Relaxed structures from a DFT study of Se on Pt's site at the intrinsic stacking fault on (111) in Pt (Fm-3m)

They can include metastable forms and reference structures, such as a clean host or a free molecule. Learned potentials proposed many of the starting structures, and made any amorphous part.

A guest at one site (Pt131Se), relaxed in r2SCAN:
132
Lattice="8.3613 -4.8274 0 0 9.6548 0 0 0 25.1164" pbc="T T T"
Pt 5.573 -3.216 2.237
Pt 1.394 -0.804 2.234
Pt 4.173 -0.8 2.231
Pt 6.965 -0.805 2.237
Pt 0 1.609 2.234
Pt 2.787 1.609 2.234
Pt 5.575 1.611 2.237
Pt 1.394 4.015 2.231
Pt 4.183 4.023 2.237
Pt 6.975 4.027 2.231
Pt 0.001 6.435 2.237
Pt 2.786 6.435 2.237
Pt 6.966 -4.015 4.512
Pt 5.558 -1.6 4.503
Pt 8.354 -1.611 4.512
Pt 1.394 0.805 4.507
Pt 4.183 0.812 4.512
Pt 6.968 0.805 4.513
Pt 2.795 3.216 4.512
Pt 5.59 3.227 4.503
Pt 1.394 5.613 4.503
Pt 4.181 5.632 4.513
Pt 0.006 8.04 4.512
Pt 2.781 8.04 4.512
Pt 4.179 -2.412 6.785
Pt 6.961 -2.41 6.782
Pt -0.001 0 6.779
Pt 2.788 0 6.779
Pt 5.572 0 6.785
Pt 1.394 2.414 6.779
Pt 4.187 2.417 6.782
Pt 6.969 2.415 6.785
Pt 0.001 4.825 6.785
Pt 2.786 4.825 6.785
Pt 5.576 4.828 6.785
Pt 1.394 7.234 6.782
Pt 8.325 -3.197 9.048
Pt 2.824 1.63 9.048
Pt 1.394 8.808 9.048
Pt 4.183 -0.806 9.065
Pt 6.96 -0.797 9.056
Pt 5.584 1.612 9.056
Pt 8.359 1.599 9.056
Pt 1.394 4.025 9.065
Pt 4.188 4.03 9.056
Pt 6.966 4.022 9.065
Pt 2.79 6.427 9.056
Pt 5.564 6.439 9.056
Se 1.394 0.805 10.942
Pt 5.575 -1.609 11.362
Pt 8.353 -1.595 11.382
Pt 4.197 0.805 11.382
Pt 6.968 0.805 11.356
Pt 2.796 3.232 11.382
Pt 5.574 3.218 11.362
Pt 8.353 3.204 11.382
Pt 1.394 5.633 11.362
Pt 4.181 5.632 11.356
Pt 6.951 5.632 11.382
Pt 2.795 8.031 11.382
Pt 5.563 -3.207 13.697
Pt 8.347 -3.21 13.695
Pt 4.151 -0.788 13.692
Pt 6.952 -0.8 13.697
Pt 2.802 1.618 13.695
Pt 5.585 1.62 13.697
Pt 1.394 3.989 13.692
Pt 4.196 4.027 13.697
Pt 6.997 4.04 13.692
Pt 0.004 6.421 13.697
Pt 2.783 6.421 13.697
Pt 1.394 8.833 13.695
Pt 2.791 -1.609 15.999
Pt 5.575 -1.61 15.989
Pt 1.394 0.805 15.974
Pt 4.183 0.801 15.999
Pt 6.968 0.805 15.997
Pt 0.002 3.222 15.999
Pt 2.785 3.222 15.999
Pt 5.573 3.218 15.989
Pt 8.357 3.218 15.999
Pt 1.394 5.633 15.989
Pt 4.181 5.632 15.997
Pt 6.966 5.629 15.999
Pt 4.184 -2.413 18.26
Pt 6.97 -2.415 18.26
Pt 0.003 0.001 18.257
Pt 2.785 0.001 18.257
Pt 5.576 -0.003 18.26
Pt 1.394 2.411 18.257
Pt 4.178 2.412 18.26
Pt 6.964 2.414 18.26
Pt 0.002 4.831 18.26
Pt 2.785 4.831 18.26
Pt 5.573 4.824 18.26
Pt 1.394 7.244 18.26
Pt 5.575 -3.218 20.528
Pt 1.394 -0.803 20.529
Pt 4.181 -0.805 20.53
Pt 6.968 -0.805 20.528
Pt 0.001 1.609 20.529
Pt 2.786 1.609 20.529
Pt 5.573 1.609 20.528
Pt 1.394 4.023 20.53
Pt 4.18 4.022 20.528
Pt 6.967 4.023 20.53
Pt 0 6.437 20.528
Pt 2.787 6.437 20.528
Pt 6.967 -4.023 22.802
Pt 2.787 -1.61 22.802
Pt 5.574 -1.609 22.805
Pt 1.394 0.805 22.806
Pt 4.181 0.805 22.802
Pt 6.968 0.805 22.804
Pt 0 3.219 22.802
Pt 2.788 3.219 22.802
Pt 5.574 3.218 22.805
Pt 1.394 5.632 22.805
Pt 4.181 5.632 22.804
Pt 0 8.045 22.802
Pt 6.967 -2.413 25.078
Pt 0 0 25.075
Pt 2.788 0 25.075
Pt 5.575 0.001 25.079
Pt 8.36 0 25.079
Pt 1.394 2.414 25.075
Pt 4.181 2.414 25.078
Pt 6.968 2.413 25.079
Pt 2.788 4.827 25.079
Pt 5.574 4.828 25.079
Pt 1.394 7.24 25.078
Pt 4.18 7.24 25.079

A guest at one site (Pt131Se), relaxed in r2SCAN:
132
Lattice="8.3613 -4.8274 0 0 9.6548 0 0 0 25.1164" pbc="T T T"
Pt 5.574 -3.218 2.236
Pt 8.359 -3.211 2.234
Pt 4.176 -0.81 2.234
Pt 6.954 -0.796 2.225
Pt 2.787 1.609 2.229
Pt 5.577 1.616 2.234
Pt 1.386 4.021 2.234
Pt 4.188 4.021 2.234
Pt 6.982 4.031 2.225
Pt 0 6.437 2.236
Pt 2.787 6.42 2.225
Pt 1.399 8.845 2.234
Pt 6.968 -4.023 4.513
Pt 5.574 -1.608 4.513
Pt 8.353 -1.604 4.509
Pt 1.391 0.803 4.501
Pt 4.183 0.803 4.501
Pt 6.967 0.804 4.513
Pt 2.787 3.221 4.501
Pt 5.582 3.223 4.509
Pt 1.394 5.632 4.513
Pt 4.18 5.632 4.513
Pt 0 8.046 4.513
Pt 2.787 8.036 4.509
Pt 6.961 -2.414 6.791
Pt 2.787 -0.038 6.769
Pt 5.58 -0.003 6.795
Pt 8.358 0.006 6.791
Pt 1.36 2.433 6.769
Pt 4.214 2.433 6.769
Pt 6.974 2.413 6.791
Pt 2.787 4.834 6.795
Pt 5.577 4.833 6.791
Pt 8.355 4.824 6.795
Pt 1.39 7.236 6.791
Pt 4.184 7.236 6.791
Se 2.787 1.609 8.657
Pt 5.574 -3.218 9.058
Pt 8.354 -3.226 9.08
Pt 4.191 -0.807 9.08
Pt 6.977 -0.81 9.063
Pt 5.582 1.601 9.08
Pt 1.397 4.033 9.08
Pt 4.177 4.033 9.08
Pt 6.959 4.018 9.063
Pt 0 6.437 9.058
Pt 2.787 6.447 9.063
Pt 1.383 8.848 9.08
Pt 2.787 -1.574 11.364
Pt 5.59 -1.613 11.364
Pt 1.381 0.797 11.377
Pt 4.194 0.797 11.377
Pt 6.979 0.793 11.364
Pt 0.03 3.201 11.364
Pt 2.787 3.233 11.377
Pt 5.544 3.201 11.364
Pt 8.346 3.214 11.364
Pt 1.398 5.647 11.364
Pt 4.176 5.647 11.364
Pt 6.957 5.62 11.364
Pt 5.574 -3.218 13.695
Pt 8.357 -3.207 13.703
Pt 4.173 -0.814 13.703
Pt 6.953 -0.796 13.69
Pt 2.787 1.609 13.68
Pt 5.579 1.62 13.703
Pt 1.382 4.021 13.703
Pt 4.193 4.021 13.703
Pt 6.983 4.032 13.69
Pt 0 6.437 13.695
Pt 2.787 6.419 13.69
Pt 1.401 8.841 13.703
Pt 6.971 -4.02 15.992
Pt 5.57 -1.608 15.992
Pt 8.354 -1.605 15.996
Pt 1.397 0.807 15.989
Pt 4.177 0.807 15.989
Pt 6.964 0.808 15.992
Pt 2.787 3.214 15.989
Pt 5.582 3.223 15.996
Pt 1.392 5.628 15.992
Pt 4.182 5.628 15.992
Pt 0.004 8.047 15.992
Pt 2.787 8.037 15.996
Pt 6.967 -2.413 18.257
Pt 0.001 0.001 18.257
Pt 2.787 0.001 18.256
Pt 5.573 0.001 18.257
Pt 8.36 0 18.257
Pt 1.395 2.413 18.256
Pt 4.18 2.413 18.256
Pt 6.968 2.415 18.257
Pt 2.787 4.826 18.257
Pt 5.575 4.827 18.257
Pt 1.394 7.24 18.257
Pt 4.18 7.24 18.257
Pt 5.574 -3.218 20.524
Pt 1.393 -0.804 20.526
Pt 4.181 -0.804 20.526
Pt 6.969 -0.805 20.527
Pt 0 1.609 20.526
Pt 2.787 1.609 20.529
Pt 5.574 1.609 20.526
Pt 1.394 4.023 20.526
Pt 4.18 4.023 20.526
Pt 6.967 4.022 20.527
Pt 0 6.437 20.524
Pt 2.787 6.437 20.527
Pt 6.967 -4.023 22.801
Pt 2.787 -1.609 22.801
Pt 5.574 -1.61 22.801
Pt 1.393 0.804 22.8
Pt 4.181 0.804 22.8
Pt 6.969 0.805 22.801
Pt 0 3.218 22.801
Pt 2.787 3.219 22.8
Pt 5.574 3.218 22.801
Pt 1.393 5.632 22.801
Pt 4.181 5.632 22.801
Pt 0 8.045 22.801
Pt 6.966 -2.412 25.076
Pt 0.006 0.004 25.071
Pt 2.787 -0.001 25.074
Pt 5.568 0.004 25.071
Pt 8.359 0 25.076
Pt 1.393 2.414 25.074
Pt 4.181 2.414 25.074
Pt 6.969 2.415 25.076
Pt 2.787 4.82 25.071
Pt 5.576 4.828 25.076
Pt 1.394 7.239 25.076
Pt 4.18 7.239 25.076

A guest at one site (Pt131Se), relaxed in r2SCAN:
132
Lattice="8.3613 -4.8274 0 0 9.6548 0 0 0 25.1164" pbc="T T T"
Pt 5.556 -3.208 2.212
Pt 1.391 -0.803 2.236
Pt 4.176 -0.8 2.228
Pt 6.966 -0.811 2.228
Pt 0 1.607 2.236
Pt 2.805 1.619 2.212
Pt 5.581 1.61 2.228
Pt 1.396 4.017 2.228
Pt 4.185 4.028 2.228
Pt 6.97 4.024 2.236
Pt 0 6.416 2.212
Pt 2.781 6.438 2.228
Pt 6.977 -4.028 4.505
Pt 2.775 -1.602 4.506
Pt 5.575 -1.613 4.501
Pt 1.384 0.799 4.505
Pt 4.177 0.805 4.501
Pt 6.97 0.807 4.501
Pt 0 3.204 4.506
Pt 2.786 3.215 4.501
Pt 5.587 3.225 4.506
Pt 1.391 5.635 4.501
Pt 4.184 5.633 4.501
Pt 0 8.056 4.505
Pt 4.175 -2.411 6.772
Pt 6.96 -2.414 6.766
Pt 2.79 0.007 6.766
Pt 5.574 0 6.772
Pt 1.401 2.413 6.766
Pt 4.186 2.417 6.772
Pt 6.972 2.408 6.766
Pt 0 4.821 6.772
Pt 2.787 4.827 6.772
Pt 5.571 4.834 6.766
Pt 1.39 7.235 6.766
Se 0 0 7.257
Pt 5.569 -3.215 9.049
Pt 4.194 -0.807 9.047
Pt 6.963 -0.791 9.047
Pt 2.792 1.612 9.049
Pt 5.565 1.599 9.047
Pt 1.398 4.036 9.047
Pt 4.167 4.02 9.047
Pt 0 6.43 9.049
Pt 2.796 6.426 9.047
Pt 1.441 -0.832 9.092
Pt 0 1.664 9.092
Pt 6.92 3.995 9.092
Pt 6.969 -4.023 11.374
Pt 2.813 -1.624 11.364
Pt 5.587 -1.612 11.357
Pt 1.393 0.804 11.374
Pt 4.172 0.795 11.357
Pt 6.964 0.817 11.357
Pt 0 3.248 11.364
Pt 2.775 3.216 11.357
Pt 5.549 3.203 11.364
Pt 1.398 5.644 11.357
Pt 4.189 5.622 11.357
Pt 0 8.047 11.374
Pt 5.571 -3.217 13.69
Pt 1.395 -0.806 13.692
Pt 4.183 -0.802 13.694
Pt 6.964 -0.804 13.694
Pt 0 1.611 13.692
Pt 2.79 1.611 13.69
Pt 5.576 1.606 13.694
Pt 1.397 4.023 13.694
Pt 4.178 4.026 13.694
Pt 6.966 4.022 13.692
Pt 0 6.433 13.69
Pt 2.786 6.433 13.694
Pt 6.967 -4.022 15.986
Pt 2.786 -1.608 15.988
Pt 5.572 -1.61 15.989
Pt 1.394 0.805 15.986
Pt 4.181 0.807 15.989
Pt 6.969 0.803 15.989
Pt 0 3.217 15.988
Pt 2.789 3.218 15.989
Pt 5.576 3.219 15.988
Pt 1.392 5.63 15.989
Pt 4.18 5.634 15.989
Pt 0 8.045 15.986
Pt 4.181 -2.414 18.252
Pt 6.969 -2.415 18.252
Pt 0 0 18.253
Pt 2.786 0 18.252
Pt 5.574 0 18.25
Pt 1.393 2.413 18.252
Pt 4.181 2.414 18.252
Pt 6.968 2.415 18.252
Pt 0 4.827 18.252
Pt 2.787 4.827 18.25
Pt 5.576 4.827 18.252
Pt 1.393 7.242 18.252
Pt 5.574 -3.218 20.521
Pt 1.394 -0.805 20.525
Pt 4.181 -0.805 20.519
Pt 6.968 -0.804 20.519
Pt 0 1.61 20.525
Pt 2.787 1.609 20.521
Pt 5.574 1.609 20.519
Pt 1.393 4.023 20.519
Pt 4.18 4.022 20.519
Pt 6.967 4.023 20.525
Pt 0 6.437 20.521
Pt 2.788 6.437 20.519
Pt 6.968 -4.023 22.797
Pt 2.789 -1.61 22.797
Pt 5.577 -1.609 22.793
Pt 1.393 0.804 22.797
Pt 4.179 0.803 22.793
Pt 6.967 0.807 22.793
Pt 0 3.221 22.797
Pt 2.785 3.218 22.793
Pt 5.572 3.217 22.797
Pt 1.395 5.634 22.793
Pt 4.182 5.63 22.793
Pt 0 8.046 22.797
Pt 4.174 -2.41 25.062
Pt 6.967 -2.416 25.07
Pt 0 0 25.077
Pt 2.785 0.002 25.07
Pt 5.574 0 25.067
Pt 1.394 2.411 25.07
Pt 4.187 2.418 25.062
Pt 6.97 2.414 25.07
Pt 0 4.82 25.062
Pt 2.787 4.827 25.067
Pt 5.576 4.829 25.07
Pt 1.391 7.242 25.07

A guest at one site (Pt131Se), relaxed in r2SCAN:
132
Lattice="8.3613 -4.8274 0 0 9.6548 0 0 0 25.1164" pbc="T T T"
Pt 5.574 -3.218 2.239
Pt 8.353 -3.218 2.238
Pt 4.185 -0.812 2.238
Pt 6.968 -0.805 2.238
Se 2.787 1.609 2.238
Pt 5.583 1.609 2.238
Pt 1.389 4.03 2.238
Pt 4.185 4.03 2.238
Pt 6.968 4.023 2.238
Pt 0 6.437 2.239
Pt 2.787 6.437 2.238
Pt 1.389 8.843 2.238
Pt 6.968 -4.022 4.519
Pt 2.787 -1.605 4.515
Pt 5.574 -1.61 4.519
Pt 1.389 0.802 4.524
Pt 4.186 0.802 4.524
Pt 6.968 0.805 4.519
Pt 0.003 3.216 4.515
Pt 2.787 3.224 4.524
Pt 5.571 3.216 4.515
Pt 1.393 5.632 4.519
Pt 4.181 5.632 4.519
Pt 0 8.045 4.519
Pt 4.181 -2.412 6.792
Pt 6.969 -2.415 6.792
Pt 2.787 0 6.792
Pt 5.583 -0.005 6.799
Pt 1.394 2.414 6.792
Pt 4.181 2.414 6.792
Pt 6.966 2.412 6.792
Pt 0.002 4.827 6.792
Pt 2.787 4.838 6.799
Pt 5.572 4.827 6.792
Pt 8.352 4.822 6.799
Pt 1.393 7.243 6.792
Pt 5.574 -3.218 9.059
Pt 1.39 -0.802 9.059
Pt 4.184 -0.802 9.059
Pt 6.977 -0.81 9.064
Pt 0 1.605 9.059
Pt 2.787 1.609 9.06
Pt 5.574 1.605 9.059
Pt 1.397 4.025 9.059
Pt 4.177 4.025 9.059
Pt 6.959 4.018 9.064
Pt 0 6.437 9.059
Pt 2.787 6.447 9.064
Pt 2.787 -1.608 11.357
Pt 5.575 -1.609 11.357
Pt 1.393 0.804 11.359
Pt 4.181 0.804 11.359
Pt 6.968 0.804 11.357
Pt 0.001 3.218 11.357
Pt 2.787 3.219 11.359
Pt 5.573 3.218 11.357
Pt 8.36 3.218 11.357
Pt 1.394 5.633 11.357
Pt 4.18 5.633 11.357
Pt 6.967 5.631 11.357
Pt 5.574 -3.218 13.685
Pt 1.395 -0.805 13.686
Pt 4.179 -0.805 13.686
Pt 6.965 -0.803 13.686
Pt 0 1.611 13.686
Pt 2.787 1.609 13.689
Pt 5.574 1.611 13.686
Pt 1.392 4.022 13.686
Pt 4.182 4.022 13.686
Pt 6.971 4.024 13.686
Pt 0 6.437 13.685
Pt 2.787 6.433 13.686
Pt 6.968 -4.022 15.983
Pt 2.787 -1.61 15.983
Pt 5.573 -1.609 15.983
Pt 1.393 0.804 15.985
Pt 4.181 0.804 15.985
Pt 6.967 0.805 15.983
Pt -0.001 3.219 15.983
Pt 2.787 3.219 15.985
Pt 5.575 3.219 15.983
Pt 1.393 5.631 15.983
Pt 4.181 5.631 15.983
Pt 0.001 8.046 15.983
Pt 4.181 -2.413 18.248
Pt 6.968 -2.414 18.248
Pt 0.001 0 18.249
Pt 2.787 0 18.25
Pt 5.574 0 18.249
Pt 1.394 2.414 18.25
Pt 4.18 2.414 18.25
Pt 6.967 2.413 18.248
Pt 0.001 4.827 18.248
Pt 2.787 4.827 18.249
Pt 5.574 4.827 18.248
Pt 1.393 7.242 18.248
Pt 5.574 -3.218 20.52
Pt 1.396 -0.806 20.521
Pt 4.178 -0.806 20.521
Pt 6.96 -0.8 20.515
Pt 0 1.612 20.521
Pt 2.787 1.609 20.522
Pt 5.574 1.612 20.521
Pt 1.391 4.021 20.521
Pt 4.183 4.021 20.521
Pt 6.976 4.027 20.515
Pt 0 6.437 20.52
Pt 2.787 6.427 20.515
Pt 6.97 -4.021 22.798
Pt 5.572 -1.608 22.798
Pt 8.352 -1.603 22.79
Pt 1.394 0.805 22.799
Pt 4.181 0.805 22.799
Pt 6.966 0.806 22.798
Pt 2.787 3.218 22.799
Pt 5.584 3.224 22.79
Pt 1.393 5.63 22.798
Pt 4.181 5.63 22.798
Pt 0.002 8.046 22.798
Pt 2.787 8.034 22.79
Pt 4.181 -2.415 25.074
Pt 6.967 -2.414 25.074
Pt 0.004 0.002 25.079
Pt 2.787 -0.007 25.069
Pt 5.57 0.002 25.079
Pt 1.387 2.417 25.069
Pt 4.187 2.417 25.069
Pt 6.969 2.414 25.074
Pt -0.001 4.828 25.074
Pt 2.787 4.823 25.079
Pt 5.575 4.828 25.074
Pt 1.393 7.24 25.074

A guest at one site (Pt131Se), relaxed in r2SCAN:
132
Lattice="8.3613 -4.8274 0 0 9.6548 0 0 0 25.1164" pbc="T T T"
Pt 5.578 -3.22 2.238
Pt 1.399 -0.808 2.247
Pt 4.181 -0.805 2.242
Pt 6.967 -0.804 2.242
Pt 0 1.615 2.247
Pt 2.783 1.607 2.238
Pt 5.574 1.609 2.242
Pt 1.394 4.023 2.242
Pt 4.18 4.023 2.242
Pt 6.963 4.02 2.247
Pt 0 6.441 2.238
Pt 2.788 6.436 2.242
Pt 6.968 -4.023 4.519
Pt 2.797 -1.615 4.527
Pt 5.576 -1.61 4.52
Pt 1.394 0.805 4.519
Pt 4.179 0.803 4.52
Pt 6.968 0.806 4.52
Pt 0 3.23 4.527
Pt 2.785 3.218 4.52
Pt 5.564 3.213 4.527
Pt 1.394 5.634 4.52
Pt 4.182 5.631 4.52
Pt 0 8.046 4.519
Pt 4.188 -2.418 6.799
Pt 6.97 -2.413 6.791
Pt 0 0 6.79
Pt 2.787 -0.003 6.791
Pt 5.574 0 6.793
Pt 1.391 2.415 6.791
Pt 4.173 2.409 6.799
Pt 6.966 2.415 6.791
Pt 0 4.836 6.799
Pt 2.787 4.827 6.793
Pt 5.575 4.825 6.791
Pt 1.396 7.243 6.791
Pt 5.577 -3.22 9.059
Pt 1.394 -0.805 9.058
Pt 4.181 -0.805 9.058
Pt 6.968 -0.804 9.058
Pt 0 1.609 9.058
Pt 2.785 1.608 9.059
Pt 5.574 1.609 9.058
Pt 1.393 4.023 9.058
Pt 4.181 4.023 9.058
Pt 6.968 4.023 9.058
Pt 0 6.439 9.059
Pt 2.787 6.437 9.058
Pt 6.968 -4.023 11.356
Pt 2.789 -1.61 11.356
Pt 5.576 -1.609 11.355
Pt 1.394 0.805 11.356
Pt 4.18 0.803 11.355
Pt 6.967 0.806 11.355
Pt 0 3.221 11.356
Pt 2.786 3.218 11.355
Pt 5.572 3.217 11.356
Pt 1.394 5.633 11.355
Pt 4.181 5.631 11.355
Pt 0 8.046 11.356
Pt 5.572 -3.217 13.684
Pt 1.394 -0.805 13.684
Pt 4.18 -0.803 13.684
Pt 6.967 -0.806 13.684
Pt 0 1.609 13.684
Pt 2.789 1.61 13.684
Pt 5.576 1.609 13.684
Pt 1.394 4.022 13.684
Pt 4.181 4.024 13.684
Pt 6.968 4.023 13.684
Pt 0 6.434 13.684
Pt 2.786 6.436 13.684
Pt 6.968 -4.023 15.982
Pt 2.785 -1.608 15.981
Pt 5.574 -1.609 15.982
Pt 1.394 0.805 15.982
Pt 4.181 0.805 15.982
Pt 6.968 0.804 15.982
Pt 0 3.215 15.981
Pt 2.787 3.218 15.982
Pt 5.577 3.22 15.981
Pt 1.393 5.632 15.982
Pt 4.181 5.632 15.982
Pt 0 8.046 15.982
Pt 4.173 -2.409 18.241
Pt 6.966 -2.415 18.249
Pt 0 0 18.25
Pt 2.787 0.003 18.249
Pt 5.574 0 18.247
Pt 1.396 2.412 18.249
Pt 4.188 2.418 18.241
Pt 6.97 2.413 18.249
Pt 0 4.818 18.241
Pt 2.787 4.827 18.247
Pt 5.575 4.83 18.249
Pt 1.391 7.24 18.249
Pt 5.564 -3.213 20.513
Pt 1.394 -0.805 20.521
Pt 4.179 -0.803 20.52
Pt 6.968 -0.806 20.52
Pt 0 1.609 20.521
Pt 2.797 1.615 20.513
Pt 5.576 1.61 20.52
Pt 1.394 4.021 20.52
Pt 4.182 4.024 20.52
Pt 6.968 4.023 20.521
Pt 0 6.425 20.513
Pt 2.785 6.437 20.52
Pt 6.963 -4.02 22.793
Pt 2.783 -1.607 22.802
Pt 5.574 -1.609 22.798
Pt 1.399 0.808 22.793
Pt 4.181 0.805 22.798
Pt 6.967 0.804 22.798
Pt 0 3.214 22.802
Pt 2.788 3.219 22.798
Pt 5.578 3.22 22.802
Pt 1.394 5.631 22.798
Pt 4.18 5.632 22.798
Pt 0 8.04 22.793
Pt 4.181 -2.414 25.078
Pt 6.964 -2.406 25.078
Se 0 0 25.078
Pt 2.795 0 25.078
Pt 5.574 0 25.078
Pt 1.398 2.421 25.078
Pt 4.181 2.414 25.078
Pt 6.964 2.406 25.078
Pt 0 4.827 25.078
Pt 2.787 4.827 25.078
Pt 5.566 4.827 25.078
Pt 1.398 7.234 25.078

A guest at one site (Pt131Se), relaxed in r2SCAN:
132
Lattice="8.3613 -4.8274 0 0 9.6548 0 0 0 25.1164" pbc="T T T"
Pt 5.613 -3.238 2.22
Pt 1.434 -0.824 2.219
Pt 4.219 -0.824 2.22
Pt 7.006 -0.826 2.221
Pt 0.04 1.589 2.218
Pt 2.827 1.591 2.22
Pt 5.613 1.589 2.218
Pt 1.433 4.001 2.22
Pt 4.22 4.005 2.22
Pt 7.007 4.002 2.223
Pt 0.039 6.416 2.22
Pt 2.827 6.416 2.221
Pt 7.048 -4.058 4.484
Pt 2.862 -1.652 4.491
Pt 5.645 -1.647 4.488
Pt 1.476 0.767 4.486
Pt 4.26 0.766 4.486
Pt 7.046 0.764 4.487
Pt 0.077 3.177 4.49
Pt 2.87 3.18 4.491
Pt 5.661 3.182 4.484
Pt 1.472 5.581 4.486
Pt 4.259 5.593 4.494
Pt 0.084 8.003 4.487
Pt 0.138 -0.07 6.748
Pt 4.34 2.352 6.748
Pt 4.308 -2.481 6.771
Pt 7.092 -2.484 6.752
Pt 2.932 -0.059 6.761
Pt 5.713 -0.072 6.762
Pt 1.542 2.343 6.763
Pt 7.115 2.337 6.76
Pt 0.142 4.743 6.763
Pt 2.929 4.757 6.774
Pt 5.714 4.759 6.761
Pt 1.532 7.163 6.761
Pt 1.67 -0.934 9.027
Pt 5.869 1.435 9.048
Pt 0.279 1.477 9.021
Pt 7.255 3.86 9.042
Pt 0.288 6.247 9.035
Pt 5.855 -3.38 9.052
Pt 4.464 -0.959 9.061
Pt 7.257 -0.98 9.054
Pt 3.092 1.47 9.064
Pt 1.701 3.854 9.068
Pt 4.477 3.859 9.062
Pt 3.074 6.284 9.074
Pt 7.634 -4.378 11.344
Pt 3.485 -1.983 11.409
Pt 6.245 -1.992 11.376
Se 1.812 -0.016 11.377
Pt 4.842 0.44 11.373
Pt 7.625 0.397 11.376
Pt 0.691 2.836 11.38
Pt 3.455 2.83 11.376
Pt 6.216 2.831 11.361
Pt 2.077 5.221 11.392
Pt 4.859 5.259 11.376
Pt 0.6 7.539 11.377
Pt 5.241 -3.025 13.701
Pt 8.033 -3.019 13.692
Pt 1.091 -0.599 13.726
Pt 3.874 -0.598 13.731
Pt 6.618 -0.611 13.699
Pt 2.462 1.834 13.688
Pt 5.221 1.822 13.685
Pt 8 1.794 13.718
Pt 1.042 4.222 13.704
Pt 3.838 4.228 13.691
Pt 6.639 4.225 13.679
Pt 2.45 6.634 13.711
Pt 6.794 -3.916 15.982
Pt 2.606 -1.495 16.005
Pt 5.399 -1.507 16.001
Pt 8.177 -1.495 15.991
Pt 1.218 0.93 15.992
Pt 3.994 0.928 15.99
Pt 6.772 0.915 15.99
Pt 5.39 3.336 15.979
Pt 8.172 3.329 15.992
Pt 2.602 3.356 16.005
Pt 4 5.749 15.991
Pt 1.202 5.751 15.993
Pt 8.236 -4.754 18.262
Pt 4.059 -2.332 18.27
Pt 6.848 -2.342 18.265
Pt 2.662 0.082 18.267
Pt 5.449 0.076 18.263
Pt 8.235 0.077 18.266
Pt 1.269 2.493 18.267
Pt 4.055 2.495 18.262
Pt 6.833 2.486 18.267
Pt 2.661 4.915 18.269
Pt 5.45 4.905 18.259
Pt 1.263 7.323 18.266
Pt 5.487 -3.165 20.533
Pt 8.274 -3.165 20.534
Pt 4.092 -0.751 20.535
Pt 6.879 -0.752 20.532
Pt 1.305 -0.75 20.534
Pt 2.7 1.665 20.534
Pt 5.484 1.662 20.534
Pt 8.272 1.663 20.533
Pt 1.306 4.076 20.535
Pt 4.094 4.077 20.533
Pt 6.879 4.077 20.532
Pt 2.698 6.489 20.53
Pt 6.921 -3.993 22.801
Pt 2.739 -1.582 22.8
Pt 5.528 -1.581 22.801
Pt 8.315 -1.579 22.802
Pt 1.347 0.834 22.802
Pt 4.134 0.833 22.8
Pt 6.921 0.834 22.8
Pt 2.74 3.247 22.802
Pt 5.527 3.248 22.801
Pt 8.314 3.248 22.8
Pt 1.346 5.661 22.801
Pt 4.133 5.661 22.801
Pt 8.357 -4.826 25.069
Pt 4.178 -2.41 25.068
Pt 6.964 -2.41 25.069
Pt 2.784 0.004 25.068
Pt 5.572 0.004 25.067
Pt 8.358 0.004 25.07
Pt 1.39 2.417 25.07
Pt 4.178 2.417 25.067
Pt 6.965 2.417 25.068
Pt 2.785 4.832 25.068
Pt 5.572 4.831 25.069
Pt 1.392 7.244 25.069
